Relaxed crystal structures

Zr2NbB6 (P6/mmm), relaxed in r2SCAN:
{"group": "P6/mmm", "cell": {"a": 3.144, "c": 10.414}, "sites": [["Zr", "2e", 0, 0, 0.3282], ["Nb", "1a", 0, 0, 0], ["B", "2d", "1/3", "2/3", 0.5], ["B", "4h", "1/3", "2/3", 0.1589]]}

MgNb2B6 (P6/mmm), relaxed in r2SCAN:
{"group": "P6/mmm", "cell": {"a": 5.328, "c": 3.361}, "sites": [["Mg", "1a", 0, 0, 0], ["Nb", "2c", "1/3", "2/3", 0], ["B", "6k", 0.3321, 0, 0.5]]}

Nb2AlB6 (P6/mmm), relaxed in PBEsol:
{"group": "P6/mmm", "cell": {"a": 3.027, "c": 10.121}, "sites": [["Nb", "2e", 0, 0, 0.3361], ["Al", "1a", 0, 0, 0], ["B", "2d", "1/3", "2/3", 0.5], ["B", "4h", "1/3", "2/3", 0.1603]]}

V2AlB6 (P6/mmm), relaxed in r2SCAN:
{"group": "P6/mmm", "cell": {"a": 2.971, "c": 9.433}, "sites": [["V", "2e", 0, 0, 0.3453], ["Al", "1a", 0, 0, 0], ["B", "2d", "1/3", "2/3", 0.5], ["B", "4h", "1/3", "2/3", 0.1719]]}

Zr2AlB6 (P6/mmm), relaxed in r2SCAN:
{"group": "P6/mmm", "cell": {"a": 3.101, "c": 10.489}, "sites": [["Zr", "2e", 0, 0, 0.3322], ["Al", "1a", 0, 0, 0], ["B", "2d", "1/3", "2/3", 0.5], ["B", "4h", "1/3", "2/3", 0.153]]}
